Relaxed structures from a DFT study of gaseous MoCp2Me; name: bis(cyclopentadienyl)(methyl)molybdenum

They can include metastable forms and fragments. An ion may have rearranged or come apart. Learned potentials proposed many of the starting structures.

The neutral form of MoCp2Me (11 C, 13 H and 1 Mo atoms, doublet), relaxed in ωB97X-D3(BJ):
25
pbc="F F F"
Mo 0.016 -0.077 0.055
C 1.168 1.928 0.07
C 1.999 0.862 -0.412
C 2.203 -0.088 0.643
C 1.487 0.395 1.772
C 0.861 1.628 1.415
H 0.863 2.816 -0.48
H 2.441 0.807 -1.405
H 2.837 -0.973 0.609
H 1.404 -0.102 2.738
H 0.22 2.223 2.061
C 0.119 -0.744 -2.085
C -1.114 -0.02 -1.962
C -1.925 -0.748 -1.065
C -1.215 -1.907 -0.63
C 0.058 -1.918 -1.264
H 0.95 -0.467 -2.731
H -1.389 0.894 -2.485
H -2.916 -0.45 -0.73
H -1.577 -2.642 0.088
H 0.812 -2.7 -1.189
C -1.601 0.274 1.539
H -2.317 -0.562 1.573
H -1.206 0.381 2.561
H -2.177 1.189 1.312

The cation of MoCp2Me (11 C, 13 H and 1 Mo atoms, charge +1, triplet), relaxed in ωB97X-D3(BJ):
25
pbc="F F F"
Mo -0.021 -0.004 0.053
C -0.234 1.489 -1.681
C -1.086 1.943 -0.64
C -0.265 2.276 0.475
C 1.093 2.035 0.125
C 1.114 1.546 -1.209
H -0.552 1.157 -2.67
H -2.173 2.016 -0.68
H -0.615 2.669 1.427
H 1.959 2.19 0.769
H 2.003 1.268 -1.775
C -0.76 -2.189 0.272
C -0.733 -1.882 -1.111
C 0.62 -1.617 -1.471
C 1.432 -1.777 -0.311
C 0.582 -2.124 0.768
H -1.647 -2.433 0.856
H -1.595 -1.84 -1.777
H 0.974 -1.345 -2.466
H 2.513 -1.639 -0.261
H 0.896 -2.308 1.795
C -0.773 0.114 2.098
H -0.075 0.688 2.73
H -1.746 0.632 2.114
H -0.912 -0.866 2.568

The anion of MoCp2Me (11 C, 13 H and 1 Mo atoms, charge -1, singlet), relaxed in ωB97X-D3(BJ):
25
pbc="F F F"
Mo -0.007 0.008 0
C 2.137 0.564 -0.254
C 2.007 -0.363 0.84
C 1.258 0.281 1.884
C 0.931 1.587 1.391
C 1.471 1.79 0.094
H 2.674 0.383 -1.185
H 2.457 -1.354 0.898
H 1.039 -0.119 2.873
H 0.328 2.322 1.922
H 1.435 2.706 -0.494
C 0.068 -2.023 -0.876
C 0.236 -1.066 -1.938
C -0.979 -0.311 -2.079
C -1.867 -0.809 -1.09
C -1.259 -1.873 -0.345
H 0.794 -2.779 -0.572
H 1.126 -0.947 -2.556
H -1.194 0.452 -2.826
H -2.864 -0.412 -0.909
H -1.731 -2.489 0.42
C -1.769 0.981 1.052
H -2.648 0.313 1.108
H -1.539 1.248 2.099
H -2.102 1.911 0.544
